Relaxed structures from a DFT study of these cases:
- a 2-atom Sn cluster on hydroxylated α-Al2O3(0001), with 15.3 bridging OH per nm²
- a single Sn adatom on hydroxylated α-Al2O3(0001), with 15.3 bridging OH per nm²
- a 3-atom Sn cluster on hydroxylated α-Al2O3(0001), with 15.3 bridging OH per nm²
- a 4-atom Sn cluster on hydroxylated α-Al2O3(0001), with 15.3 bridging OH per nm²
- a 5-atom Sn cluster on hydroxylated α-Al2O3(0001), with 15.3 bridging OH per nm²
- a 6-atom Sn cluster on hydroxylated α-Al2O3(0001), with 15.3 bridging OH per nm²

They can include metastable forms and reference structures, such as a clean host or a free molecule. Learned potentials proposed many of the starting structures, and made any amorphous part.

A slab (Al49H21O84Sn6), relaxed in r2SCAN+rVV10 with the first 35 atoms held:
160
Lattice="12.5758 0 0 -6.2879 10.891 0 0 0 26" pbc="T T F"
Al 0.001 0 2
Al 8.085 1.556 2
Al 3.594 3.112 2
Al -0.897 4.668 2
Al 7.187 6.224 2
Al 2.696 7.78 2
Al -1.796 9.336 2
O 11.002 0.59 2.137
O 1.299 1.069 2.137
O 3.871 1.453 2.137
O 6.511 2.146 2.137
O 9.383 2.625 2.137
O -0.621 3.009 2.137
O 2.019 3.702 2.137
O 4.892 4.181 2.137
O 7.464 4.565 2.137
O -2.472 5.258 2.137
O 0.401 5.737 2.137
O 2.972 6.121 2.137
O 5.612 6.814 2.137
O -4.091 7.293 2.137
O -1.519 7.677 2.137
O 1.121 8.369 2.137
O 3.994 8.848 2.137
O 6.565 9.233 2.137
O -3.37 9.925 2.137
O -0.498 10.404 2.137
O 2.074 10.788 2.137
Al 5.39 1.038 3.002
Al 0.899 2.594 3.002
Al 8.984 4.149 3.002
Al 4.492 5.705 3.002
Al 0.001 7.261 3.002
Al -4.49 8.817 3.002
Al 3.594 10.373 3.002
Al 2.694 0.52 3.28
Al 10.78 2.075 3.284
Al 6.289 3.631 3.283
Al 1.798 5.186 3.281
Al -2.695 6.741 3.281
Al 5.391 8.298 3.281
Al 0.9 9.855 3.28
O 4.275 0.067 4.274
O 6.79 0.558 4.279
O 9.596 0.932 4.282
O -0.217 1.622 4.281
O 2.297 2.114 4.279
O 5.104 2.487 4.281
O 7.87 3.178 4.281
O 10.382 3.674 4.285
O 0.615 4.045 4.279
O 3.379 4.731 4.279
O 5.892 5.225 4.278
O 8.703 5.6 4.282
O -1.114 6.288 4.281
O 1.397 6.782 4.278
O 4.209 7.157 4.277
O 6.97 7.845 4.278
O -3.093 8.34 4.276
O -0.283 8.712 4.277
O 2.481 9.4 4.279
O 4.991 9.893 4.279
O -4.776 10.268 4.279
Al 2.699 7.777 5.143
Al -1.798 9.338 5.134
Al 12.574 -0.001 5.154
Al 8.085 1.557 5.157
Al 3.592 3.111 5.155
Al -0.894 4.668 5.152
Al 7.188 6.223 5.153
Al 5.388 1.043 5.608
Al 0.895 2.594 5.613
Al 8.983 4.149 5.621
Al 4.493 5.699 5.614
Al 0.003 7.26 5.608
Al -4.497 8.821 5.612
Al 3.592 10.373 5.613
O 8.36 0.108 6.473
O 11.184 0.477 6.467
O 1.107 0.962 6.463
O 3.868 1.661 6.474
O 6.7 2.033 6.462
O 9.199 2.515 6.471
O -0.625 3.233 6.465
O 2.207 3.586 6.463
O 4.709 4.066 6.466
O 7.466 4.787 6.47
O -2.284 5.156 6.491
O 0.21 5.63 6.472
O 2.968 6.337 6.45
O 5.798 6.698 6.465
O 8.293 7.185 6.455
O -1.525 7.887 6.454
O 1.314 8.268 6.458
O 3.807 8.742 6.475
O 6.561 9.455 6.465
O -3.181 9.828 6.46
O -0.692 10.296 6.455
Al 2.676 0.52 7.388
Al 10.78 2.071 7.405
Al 6.295 3.624 7.402
Al 1.806 5.175 7.402
Al -2.718 6.748 7.388
Al 5.398 8.291 7.401
Al 0.889 9.854 7.38
Al 12.549 0.017 7.727
Al 8.066 1.572 7.734
Al 3.581 3.128 7.729
Al -0.905 4.674 7.721
Al 7.163 6.236 7.727
Al 2.689 7.771 7.7
Al -1.806 9.33 7.685
O 1.529 6.677 8.549
O -2.96 8.238 8.537
O -0.264 8.867 8.525
O 6.919 0.437 8.572
H 4.865 0.602 8.593
O 9.606 1.094 8.565
O -0.426 1.539 8.624
O 2.445 1.993 8.588
O 5.119 2.641 8.563
O 7.66 3.089 8.63
O -2.048 3.572 8.605
O 0.628 4.209 8.571
O 3.167 4.643 8.622
O 6.038 5.108 8.608
O 8.715 5.79 8.584
H -0.501 6.867 8.567
O 4.22 7.312 8.553
O 6.765 7.761 8.622
H 7.514 8.381 8.644
O 5.133 9.778 8.606
H 3.051 9.938 8.609
O -4.764 10.44 8.566
H 0.321 2.16 8.657
H 8.415 3.7 8.679
H 3.912 5.264 8.673
O -1.254 6.246 8.668
O 2.304 9.305 8.66
O -2.166 10.855 8.661
H 7.094 0.257 9.504
H 9.765 1.247 9.498
H 2.698 1.812 9.499
H 5.282 2.81 9.492
H -1.736 3.318 9.478
H 0.809 4.418 9.491
H 6.381 4.84 9.464
H 8.815 6.065 9.501
H 1.742 6.52 9.479
H 4.382 7.438 9.489
H -2.795 8.119 9.484
H -0.161 9.049 9.468
H 5.459 9.515 9.47
H -4.647 10.628 9.501
Sn -1.341 6.047 11.117
Sn -2.246 10.793 11.145
Sn 2.289 9.243 11.156
Sn 1.439 6.664 12.215
Sn -3.176 8.226 12.18
Sn -0.389 8.846 12.226

A slab (Al49H21O84Sn6), relaxed in r2SCAN+rVV10 with the first 35 atoms held:
160
Lattice="12.5758 0 0 -6.2879 10.891 0 0 0 26" pbc="T T F"
Al 0.001 0 2
Al 8.085 1.556 2
Al 3.594 3.112 2
Al -0.897 4.668 2
Al 7.187 6.224 2
Al 2.696 7.78 2
Al -1.796 9.336 2
O 11.002 0.59 2.137
O 1.299 1.069 2.137
O 3.871 1.453 2.137
O 6.511 2.146 2.137
O 9.383 2.625 2.137
O -0.621 3.009 2.137
O 2.019 3.702 2.137
O 4.892 4.181 2.137
O 7.464 4.565 2.137
O -2.472 5.258 2.137
O 0.401 5.737 2.137
O 2.972 6.121 2.137
O 5.612 6.814 2.137
O -4.091 7.293 2.137
O -1.519 7.677 2.137
O 1.121 8.369 2.137
O 3.994 8.848 2.137
O 6.565 9.233 2.137
O -3.37 9.925 2.137
O -0.498 10.404 2.137
O 2.074 10.788 2.137
Al 5.39 1.038 3.002
Al 0.899 2.594 3.002
Al 8.984 4.149 3.002
Al 4.492 5.705 3.002
Al 0.001 7.261 3.002
Al -4.49 8.817 3.002
Al 3.594 10.373 3.002
Al 2.695 0.518 3.28
Al 10.781 2.075 3.28
Al 6.29 3.632 3.279
Al 1.796 5.188 3.279
Al -2.694 6.742 3.282
Al 5.391 8.299 3.282
Al 0.9 9.853 3.28
O 4.276 0.064 4.28
O 6.787 0.559 4.277
O 9.599 0.933 4.276
O -0.216 1.622 4.278
O 2.297 2.117 4.276
O 5.106 2.488 4.277
O 7.871 3.177 4.278
O 10.38 3.67 4.279
O 0.613 4.045 4.279
O 3.378 4.735 4.274
O 5.891 5.226 4.279
O 8.697 5.599 4.281
O -1.115 6.29 4.28
O 1.399 6.781 4.278
O 4.206 7.154 4.281
O 6.972 7.845 4.281
O -3.093 8.342 4.284
O -0.283 8.712 4.279
O 2.481 9.399 4.278
O 4.993 9.893 4.278
O -4.772 10.267 4.282
Al 8.089 1.554 5.143
Al 3.592 3.114 5.134
Al 0.001 -0.001 5.153
Al -0.9 4.667 5.153
Al 7.187 6.225 5.156
Al 2.694 7.778 5.155
Al -1.792 9.335 5.152
Al 5.393 1.036 5.607
Al 0.892 2.597 5.612
Al 8.982 4.149 5.612
Al 4.49 5.711 5.608
Al -0.003 7.261 5.612
Al -4.491 8.817 5.619
Al 3.595 10.367 5.613
O 8.358 0.115 6.45
O 11.187 0.474 6.465
O 1.107 0.962 6.455
O 3.865 1.664 6.454
O 6.703 2.044 6.459
O 9.196 2.518 6.474
O -0.624 3.232 6.465
O 2.208 3.604 6.46
O 4.698 4.073 6.456
O 7.461 4.777 6.473
O -2.29 5.144 6.467
O 0.209 5.63 6.464
O 2.97 6.33 6.474
O 5.801 6.7 6.462
O 8.301 7.183 6.47
O -1.523 7.901 6.465
O 1.308 8.253 6.463
O 3.811 8.734 6.466
O 6.568 9.455 6.469
O -3.182 9.823 6.491
O -0.689 10.298 6.472
Al 2.673 0.525 7.388
Al 10.787 2.068 7.4
Al 6.279 3.631 7.381
Al 1.779 5.188 7.388
Al -2.694 6.739 7.404
Al 5.396 8.292 7.4
Al 0.907 9.843 7.4
Al 12.553 0.013 7.726
Al 8.078 1.549 7.7
Al 3.583 3.108 7.685
Al -0.926 4.684 7.726
Al 7.167 6.24 7.733
Al 2.682 7.796 7.728
Al -1.804 9.342 7.721
O 2.429 2.015 8.538
O 5.124 2.644 8.527
O 6.92 0.453 8.552
H 4.886 0.644 8.566
O 9.61 1.089 8.553
O -0.421 1.538 8.623
H 0.328 2.157 8.646
O 10.522 3.554 8.605
H 8.438 3.716 8.611
O 0.624 4.217 8.568
O 6.021 5.106 8.572
H 3.964 5.27 8.593
O 8.708 5.761 8.565
O -1.324 6.207 8.624
O 1.547 6.661 8.591
O 4.22 7.309 8.563
O 6.762 7.757 8.63
O -2.944 8.238 8.607
O -0.27 8.877 8.57
O 2.269 9.312 8.622
O 5.141 9.775 8.608
O -4.76 10.457 8.584
O 4.133 0.022 8.665
O 7.691 3.083 8.657
O 3.221 4.633 8.657
H -0.576 6.827 8.656
H 7.516 8.368 8.678
H 3.015 9.932 8.672
H 7.144 0.287 9.476
H 9.773 1.221 9.488
H 2.6 1.894 9.483
H 5.226 2.824 9.47
H -1.719 3.287 9.465
H 0.735 4.428 9.499
H 6.203 4.924 9.502
H 8.866 5.923 9.496
H 1.817 6.474 9.495
H 4.383 7.489 9.49
H -2.622 7.977 9.474
H -0.088 9.085 9.489
H 5.49 9.505 9.46
H -4.661 10.738 9.499
Sn -2.24 10.703 11.127
Sn 7.654 3.001 11.168
Sn 3.164 4.539 11.166
Sn 6.833 0.407 12.231
Sn 2.197 1.979 12.177
Sn 4.992 2.573 12.264

A slab (Al49H21O84Sn6), relaxed in r2SCAN+rVV10 with the first 35 atoms held:
160
Lattice="12.5758 0 0 -6.2879 10.891 0 0 0 26" pbc="T T F"
Al 0.001 0 2
Al 8.085 1.556 2
Al 3.594 3.112 2
Al -0.897 4.668 2
Al 7.187 6.224 2
Al 2.696 7.78 2
Al -1.796 9.336 2
O 11.002 0.59 2.137
O 1.299 1.069 2.137
O 3.871 1.453 2.137
O 6.511 2.146 2.137
O 9.383 2.625 2.137
O -0.621 3.009 2.137
O 2.019 3.702 2.137
O 4.892 4.181 2.137
O 7.464 4.565 2.137
O -2.472 5.258 2.137
O 0.401 5.737 2.137
O 2.972 6.121 2.137
O 5.612 6.814 2.137
O -4.091 7.293 2.137
O -1.519 7.677 2.137
O 1.121 8.369 2.137
O 3.994 8.848 2.137
O 6.565 9.233 2.137
O -3.37 9.925 2.137
O -0.498 10.404 2.137
O 2.074 10.788 2.137
Al 5.39 1.038 3.002
Al 0.899 2.594 3.002
Al 8.984 4.149 3.002
Al 4.492 5.705 3.002
Al 0.001 7.261 3.002
Al -4.49 8.817 3.002
Al 3.594 10.373 3.002
Al 2.696 0.52 3.282
Al 10.78 2.075 3.281
Al 6.288 3.629 3.281
Al 1.797 5.186 3.282
Al -2.692 6.743 3.28
Al 5.389 8.299 3.28
Al 0.898 9.854 3.281
O 4.274 0.065 4.281
O 6.788 0.56 4.278
O 9.596 0.933 4.278
O -0.215 1.622 4.279
O 2.298 2.115 4.279
O 5.106 2.49 4.279
O 7.869 3.178 4.28
O 10.383 3.671 4.277
O 0.616 4.044 4.279
O 3.378 4.733 4.282
O 5.89 5.23 4.28
O 8.701 5.601 4.277
O -1.113 6.288 4.28
O 1.4 6.782 4.277
O 4.21 7.156 4.282
O 6.969 7.844 4.282
O -3.094 8.337 4.279
O -0.284 8.712 4.278
O 2.478 9.401 4.278
O 4.993 9.894 4.278
O -4.777 10.266 4.281
Al 7.19 6.222 5.138
Al 2.693 7.779 5.148
Al -0.001 0.002 5.152
Al 8.084 1.555 5.154
Al 3.595 3.11 5.157
Al -0.894 4.665 5.154
Al -1.794 9.334 5.154
Al 5.387 1.037 5.614
Al 0.898 2.594 5.616
Al 8.987 4.145 5.61
Al 4.488 5.706 5.616
Al -0.002 7.259 5.613
Al -4.491 8.819 5.607
Al 3.588 10.38 5.609
O 8.358 0.121 6.464
O 11.189 0.481 6.46
O 1.114 0.958 6.468
O 3.871 1.678 6.467
O 6.692 2.033 6.468
O 9.197 2.518 6.467
O -0.621 3.231 6.466
O 2.205 3.589 6.47
O 4.708 4.078 6.47
O 7.458 4.784 6.453
O -2.284 5.144 6.463
O 0.218 5.63 6.467
O 2.972 6.346 6.467
O 5.8 6.71 6.486
O 8.298 7.184 6.469
O -1.521 7.9 6.463
O 1.303 8.256 6.465
O 3.799 8.744 6.454
O 6.562 9.445 6.473
O -3.187 9.811 6.468
O -0.685 10.297 6.465
Al 2.702 0.517 7.397
Al 10.78 2.072 7.394
Al 6.285 3.622 7.394
Al 1.8 5.184 7.397
Al -2.678 6.739 7.392
Al 5.36 8.311 7.369
Al 0.897 9.851 7.393
Al -0.015 0.027 7.724
Al 8.061 1.573 7.726
Al 3.57 3.13 7.732
Al -0.915 4.685 7.726
Al 7.19 6.207 7.689
Al 2.666 7.796 7.719
Al -1.815 9.354 7.727
O 8.72 5.761 8.549
H 7.595 8.422 8.53
O 6.931 0.443 8.605
O 9.602 1.099 8.57
O -0.425 1.538 8.629
O 2.441 1.995 8.606
O 5.113 2.67 8.577
O 7.66 3.099 8.621
O -2.05 3.557 8.606
H 8.42 3.704 8.645
O 0.623 4.21 8.571
O 3.169 4.653 8.63
O 6.056 5.132 8.615
O -1.321 6.207 8.625
O 1.55 6.668 8.611
O 4.223 7.345 8.575
O 6.846 7.789 8.625
O -2.957 8.226 8.595
O -0.277 8.874 8.567
O 2.271 9.319 8.62
O 5.128 9.785 8.567
H 3.013 9.947 8.638
O -4.766 10.422 8.567
O -2.22 10.873 8.627
H 4.821 0.596 8.664
H 0.325 2.156 8.665
H 3.922 5.265 8.674
H -0.571 6.825 8.665
H 7.291 0.175 9.454
H 9.763 1.343 9.482
H 2.786 1.729 9.461
H 5.269 2.909 9.492
H -1.689 3.292 9.455
H 0.793 4.443 9.483
H 6.422 4.831 9.452
H 8.93 5.876 9.477
H 1.916 6.399 9.457
H 4.283 7.622 9.495
H -2.644 7.965 9.466
H -0.108 9.101 9.482
H 5.293 9.648 9.505
H -4.603 10.633 9.488
Sn 6.748 7.641 10.9
Sn 5.383 5.675 12.519
Sn 4.675 8.794 12.536
Sn 8.535 6.35 12.725
Sn -4.759 9.539 12.779
Sn 6.507 7.554 14.5

A slab (Al49H21O84Sn6), relaxed in r2SCAN+rVV10 with the first 35 atoms held:
160
Lattice="12.5758 0 0 -6.2879 10.891 0 0 0 26" pbc="T T F"
Al 0.001 0 2
Al 8.085 1.556 2
Al 3.594 3.112 2
Al -0.897 4.668 2
Al 7.187 6.224 2
Al 2.696 7.78 2
Al -1.796 9.336 2
O 11.002 0.59 2.137
O 1.299 1.069 2.137
O 3.871 1.453 2.137
O 6.511 2.146 2.137
O 9.383 2.625 2.137
O -0.621 3.009 2.137
O 2.019 3.702 2.137
O 4.892 4.181 2.137
O 7.464 4.565 2.137
O -2.472 5.258 2.137
O 0.401 5.737 2.137
O 2.972 6.121 2.137
O 5.612 6.814 2.137
O -4.091 7.293 2.137
O -1.519 7.677 2.137
O 1.121 8.369 2.137
O 3.994 8.848 2.137
O 6.565 9.233 2.137
O -3.37 9.925 2.137
O -0.498 10.404 2.137
O 2.074 10.788 2.137
Al 5.39 1.038 3.002
Al 0.899 2.594 3.002
Al 8.984 4.149 3.002
Al 4.492 5.705 3.002
Al 0.001 7.261 3.002
Al -4.49 8.817 3.002
Al 3.594 10.373 3.002
Al 2.695 0.519 3.281
Al 10.78 2.075 3.282
Al 6.289 3.631 3.28
Al 1.797 5.185 3.281
Al -2.694 6.742 3.282
Al 5.392 8.298 3.28
Al 0.897 9.855 3.279
O 4.275 0.066 4.278
O 6.79 0.559 4.278
O 9.595 0.931 4.281
O -0.217 1.621 4.281
O 2.296 2.115 4.277
O 5.105 2.489 4.278
O 7.87 3.178 4.279
O 10.382 3.67 4.279
O 0.614 4.046 4.279
O 3.377 4.734 4.28
O 5.891 5.226 4.277
O 8.701 5.6 4.279
O -1.113 6.289 4.283
O 1.398 6.785 4.281
O 4.209 7.157 4.278
O 6.971 7.844 4.28
O -3.092 8.338 4.277
O -0.281 8.712 4.282
O 2.478 9.4 4.282
O 4.99 9.893 4.279
O -4.775 10.267 4.277
Al 2.699 7.778 5.138
Al -1.798 9.335 5.148
Al 8.083 1.558 5.151
Al 3.592 3.111 5.153
Al -0.897 4.666 5.157
Al 7.19 6.221 5.153
Al -6.285 10.89 5.154
Al 5.384 1.045 5.608
Al 0.895 2.593 5.614
Al 8.983 4.15 5.615
Al 4.495 5.701 5.61
Al -0.003 7.261 5.616
Al -4.494 8.815 5.613
Al 3.594 10.375 5.607
O 8.358 0.109 6.472
O 11.185 0.477 6.466
O 1.112 0.962 6.465
O 3.867 1.677 6.463
O 6.697 2.037 6.46
O 9.199 2.514 6.466
O -0.622 3.234 6.467
O 2.201 3.589 6.467
O 4.706 4.074 6.466
O 7.463 4.787 6.464
O -2.286 5.146 6.47
O 0.217 5.634 6.471
O 2.966 6.339 6.453
O 5.8 6.7 6.462
O 8.302 7.186 6.466
O -1.519 7.902 6.467
O 1.308 8.265 6.487
O 3.806 8.74 6.469
O 6.563 9.455 6.462
O -3.188 9.812 6.464
O -0.692 10.3 6.454
Al 2.693 0.516 7.393
Al 10.786 2.073 7.397
Al 6.29 3.628 7.393
Al 1.793 5.177 7.393
Al -2.692 6.739 7.398
Al 5.406 8.295 7.392
Al 0.869 9.867 7.37
Al 12.557 0.02 7.726
Al 8.069 1.583 7.723
Al 3.57 3.128 7.725
Al -0.922 4.686 7.733
Al 7.169 6.241 7.726
Al 2.697 7.763 7.69
Al -1.825 9.352 7.718
H 3.104 9.976 8.528
O 6.926 0.45 8.57
H 4.811 0.612 8.638
O 9.605 1.088 8.564
O -0.424 1.538 8.626
O 2.441 1.999 8.605
O 5.111 2.656 8.57
O 7.659 3.094 8.628
O 10.524 3.552 8.605
O 0.622 4.224 8.576
O 3.169 4.654 8.621
O 6.036 5.113 8.607
H 3.929 5.26 8.645
O 8.707 5.767 8.571
O -1.322 6.208 8.631
O 1.564 6.687 8.618
O 4.228 7.317 8.551
O 6.764 7.763 8.623
O -2.941 8.224 8.61
O -0.269 8.902 8.578
O 2.354 9.344 8.624
O 5.127 9.782 8.593
O -4.769 10.431 8.566
O -2.219 10.875 8.619
H 0.329 2.152 8.663
H 8.411 3.71 8.665
H -0.57 6.82 8.676
H 7.512 8.381 8.665
H 7.109 0.311 9.505
H 9.767 1.303 9.486
H 2.802 1.729 9.452
H 5.271 2.904 9.481
H -1.714 3.284 9.463
H 0.783 4.454 9.491
H 6.405 4.843 9.451
H 8.874 6.004 9.483
H 1.935 6.38 9.451
H 4.44 7.444 9.477
H -2.576 7.958 9.458
H -0.217 9.201 9.491
H 5.436 9.527 9.467
H -4.602 10.654 9.482
Sn 2.275 9.202 10.902
Sn 9.308 0.554 12.557
Sn 0.11 10.103 12.572
Sn 4.411 8.554 12.698
Sn 1.457 7.155 12.75
Sn 2.226 9.379 14.506

A slab (Al49H21O84Sn6), relaxed in PBEsol with the first 35 atoms held:
160
Lattice="12.5758 0 0 -6.2879 10.891 0 0 0 26" pbc="T T F"
Al 0.001 0 2
Al 8.085 1.556 2
Al 3.594 3.112 2
Al -0.897 4.668 2
Al 7.187 6.224 2
Al 2.696 7.78 2
Al -1.796 9.336 2
O 11.002 0.59 2.137
O 1.299 1.069 2.137
O 3.871 1.453 2.137
O 6.511 2.146 2.137
O 9.383 2.625 2.137
O -0.621 3.009 2.137
O 2.019 3.702 2.137
O 4.892 4.181 2.137
O 7.464 4.565 2.137
O -2.472 5.258 2.137
O 0.401 5.737 2.137
O 2.972 6.121 2.137
O 5.612 6.814 2.137
O -4.091 7.293 2.137
O -1.519 7.677 2.137
O 1.121 8.369 2.137
O 3.994 8.848 2.137
O 6.565 9.233 2.137
O -3.37 9.925 2.137
O -0.498 10.404 2.137
O 2.074 10.788 2.137
Al 5.39 1.038 3.002
Al 0.899 2.594 3.002
Al 8.984 4.149 3.002
Al 4.492 5.705 3.002
Al 0.001 7.261 3.002
Al -4.49 8.817 3.002
Al 3.594 10.373 3.002
Al 2.696 0.519 3.292
Al 10.781 2.074 3.296
Al 6.291 3.63 3.295
Al 1.8 5.185 3.293
Al -2.693 6.741 3.293
Al 5.393 8.297 3.293
Al 0.901 9.854 3.291
O 4.277 0.067 4.284
O 6.791 0.554 4.289
O 9.602 0.93 4.292
O -0.215 1.621 4.291
O 2.299 2.11 4.288
O 5.11 2.485 4.291
O 7.872 3.177 4.291
O 10.384 3.67 4.294
O 0.621 4.043 4.29
O 3.38 4.732 4.289
O 5.893 5.221 4.288
O 8.708 5.598 4.292
O -1.112 6.287 4.29
O 1.399 6.778 4.287
O 4.214 7.154 4.287
O 6.972 7.845 4.289
O -3.091 8.337 4.286
O -0.277 8.71 4.287
O 2.482 9.401 4.288
O 4.992 9.89 4.288
O -4.769 10.266 4.29
Al -1.793 9.335 5.148
Al 8.089 1.554 5.17
Al 3.596 3.108 5.168
Al -0.89 4.665 5.166
Al 7.192 6.22 5.168
Al 2.703 7.776 5.156
Al -6.284 10.887 5.168
Al 5.393 1.039 5.622
Al 0.9 2.591 5.626
Al 8.988 4.146 5.633
Al 4.497 5.697 5.626
Al 0.008 7.256 5.622
Al -4.491 8.816 5.626
Al 3.597 10.369 5.626
O 8.365 0.106 6.493
O 11.191 0.474 6.487
O 1.114 0.958 6.484
O 3.873 1.658 6.491
O 6.706 2.029 6.481
O 9.205 2.511 6.491
O -0.62 3.23 6.483
O 2.212 3.58 6.485
O 4.716 4.062 6.484
O 7.472 4.785 6.487
O -2.277 5.15 6.512
O 0.22 5.625 6.49
O 2.971 6.334 6.469
O 5.804 6.692 6.487
O 8.301 7.18 6.475
O -1.519 7.883 6.472
O 1.321 8.263 6.48
O 3.814 8.737 6.493
O 6.569 9.454 6.484
O -3.174 9.824 6.481
O -0.685 10.292 6.475
Al 2.684 0.516 7.412
Al 10.787 2.067 7.426
Al 6.303 3.621 7.421
Al 1.815 5.168 7.43
Al -2.708 6.742 7.415
Al 5.408 8.287 7.422
Al 0.896 9.849 7.405
Al -0.897 4.669 7.747
Al 2.699 7.764 7.726
Al -1.798 9.322 7.713
Al 12.554 0.015 7.756
Al 8.071 1.568 7.761
Al 3.588 3.124 7.756
Al 7.171 6.233 7.757
O 6.918 0.429 8.609
H 4.9 0.612 8.623
O 9.616 1.069 8.592
O 2.45 1.984 8.629
O 5.131 2.621 8.59
O -2.047 3.565 8.643
O 0.639 4.188 8.604
O 6.043 5.098 8.644
O 8.729 5.771 8.616
O 1.53 6.672 8.587
H -0.468 6.882 8.588
O 4.234 7.288 8.58
O -2.958 8.23 8.578
O -0.251 8.847 8.554
O 5.138 9.767 8.644
H 3.079 9.956 8.636
O -4.753 10.421 8.595
O -0.415 1.544 8.656
H 0.345 2.174 8.677
O 7.674 3.093 8.663
H 8.444 3.71 8.694
O 3.183 4.647 8.651
H 3.939 5.28 8.686
O -1.235 6.25 8.692
O 6.782 7.768 8.654
H 7.55 8.389 8.657
O 2.322 9.309 8.69
O -2.147 10.858 8.692
H 7.141 0.214 9.538
H 9.776 1.256 9.529
H 2.766 1.766 9.526
H 5.294 2.827 9.522
H -1.673 3.279 9.495
H 0.809 4.447 9.526
H 6.447 4.791 9.473
H 8.846 6.075 9.535
H 1.765 6.517 9.527
H 4.383 7.46 9.523
H -2.742 8.092 9.529
H -0.151 9.044 9.51
H 5.53 9.462 9.48
H -4.627 10.636 9.535
Sn -1.306 6.044 11.139
Sn -2.252 10.754 11.147
Sn 2.283 9.235 11.162
Sn -3.163 8.18 12.196
Sn -0.383 8.836 12.246
Sn 1.446 6.662 12.271

A slab (Al49H21O84Sn6), relaxed in rev-vdW-DF2 with the first 35 atoms held:
160
Lattice="12.5758 0 0 -6.2879 10.891 0 0 0 26" pbc="T T F"
Al 0.001 0 2
Al 8.085 1.556 2
Al 3.594 3.112 2
Al -0.897 4.668 2
Al 7.187 6.224 2
Al 2.696 7.78 2
Al -1.796 9.336 2
O 11.002 0.59 2.137
O 1.299 1.069 2.137
O 3.871 1.453 2.137
O 6.511 2.146 2.137
O 9.383 2.625 2.137
O -0.621 3.009 2.137
O 2.019 3.702 2.137
O 4.892 4.181 2.137
O 7.464 4.565 2.137
O -2.472 5.258 2.137
O 0.401 5.737 2.137
O 2.972 6.121 2.137
O 5.612 6.814 2.137
O -4.091 7.293 2.137
O -1.519 7.677 2.137
O 1.121 8.369 2.137
O 3.994 8.848 2.137
O 6.565 9.233 2.137
O -3.37 9.925 2.137
O -0.498 10.404 2.137
O 2.074 10.788 2.137
Al 5.39 1.038 3.002
Al 0.899 2.594 3.002
Al 8.984 4.149 3.002
Al 4.492 5.705 3.002
Al 0.001 7.261 3.002
Al -4.49 8.817 3.002
Al 3.594 10.373 3.002
Al 2.694 0.52 3.3
Al 10.78 2.075 3.303
Al 6.289 3.631 3.302
Al 1.798 5.186 3.3
Al -2.695 6.742 3.3
Al 5.391 8.298 3.3
Al 0.9 9.855 3.299
O 4.274 0.068 4.295
O 6.79 0.556 4.299
O 9.598 0.933 4.301
O -0.218 1.623 4.3
O 2.298 2.112 4.298
O 5.106 2.488 4.3
O 7.868 3.178 4.301
O 10.383 3.671 4.303
O 0.617 4.047 4.299
O 3.377 4.733 4.299
O 5.892 5.223 4.298
O 8.704 5.601 4.302
O -1.116 6.289 4.301
O 1.398 6.78 4.298
O 4.211 7.157 4.296
O 6.968 7.846 4.298
O -3.092 8.337 4.296
O -0.281 8.713 4.297
O 2.478 9.402 4.298
O 4.991 9.892 4.298
O -4.774 10.269 4.298
Al 8.086 1.557 5.184
Al 3.593 3.111 5.183
Al -0.894 4.667 5.178
Al 7.188 6.222 5.18
Al 2.699 7.778 5.17
Al -1.797 9.337 5.163
Al 6.287 10.89 5.181
Al 5.389 1.042 5.638
Al 0.896 2.594 5.642
Al 8.983 4.15 5.649
Al 4.493 5.7 5.642
Al 0.003 7.26 5.638
Al -4.496 8.82 5.641
Al 3.592 10.373 5.641
O 8.36 0.11 6.512
O 11.184 0.479 6.507
O 1.11 0.962 6.503
O 3.868 1.663 6.513
O 6.699 2.035 6.503
O 9.202 2.516 6.51
O -0.625 3.232 6.503
O 2.206 3.588 6.503
O 4.712 4.068 6.506
O 7.465 4.786 6.509
O -2.285 5.157 6.529
O 0.213 5.631 6.512
O 2.967 6.337 6.491
O 5.797 6.7 6.505
O 8.296 7.186 6.496
O -1.525 7.886 6.496
O 1.312 8.269 6.499
O 3.81 8.741 6.511
O 6.561 9.454 6.503
O -3.182 9.828 6.499
O -0.687 10.296 6.497
Al 2.68 0.52 7.437
Al 10.781 2.071 7.45
Al 6.295 3.625 7.448
Al -2.715 6.748 7.439
Al 5.399 8.292 7.446
Al 0.892 9.854 7.433
Al 1.807 5.176 7.452
Al -1.806 9.334 7.74
Al 12.549 0.019 7.779
Al 8.066 1.574 7.786
Al 3.579 3.131 7.782
Al -0.905 4.675 7.771
Al 7.162 6.238 7.78
Al 2.689 7.774 7.752
O 6.91 0.442 8.636
O 9.609 1.079 8.625
O 5.121 2.629 8.623
O 0.63 4.196 8.63
O 8.716 5.776 8.643
O 1.519 6.683 8.617
H -0.49 6.878 8.643
O 4.223 7.298 8.612
O -2.97 8.241 8.604
O -0.263 8.857 8.595
O -4.762 10.426 8.624
H 4.879 0.618 8.662
O -0.42 1.546 8.687
O 2.433 1.997 8.651
H 0.338 2.173 8.717
O 7.667 3.097 8.694
O -2.057 3.571 8.667
H 8.432 3.715 8.738
O 3.173 4.651 8.687
O 6.029 5.109 8.672
H 3.926 5.281 8.734
O -1.253 6.246 8.729
O 6.772 7.77 8.685
H 7.533 8.394 8.699
O 2.312 9.316 8.712
O 5.124 9.779 8.667
H 3.069 9.957 8.674
O -2.165 10.866 8.716
H -1.718 3.302 9.538
H 6.393 4.831 9.527
H -0.168 9.051 9.549
H 5.476 9.502 9.529
H 7.117 0.246 9.57
H 9.768 1.262 9.563
H 2.709 1.804 9.563
H 5.284 2.825 9.557
H 0.807 4.424 9.557
H 8.817 6.064 9.567
H 1.752 6.521 9.554
H 4.381 7.452 9.555
H -2.78 8.115 9.558
H -4.645 10.629 9.567
Sn -1.374 5.973 11.209
Sn 2.258 9.194 11.27
Sn -2.258 10.743 11.271
Sn 1.435 6.553 12.336
Sn -3.251 8.143 12.272
Sn -0.424 8.752 12.391
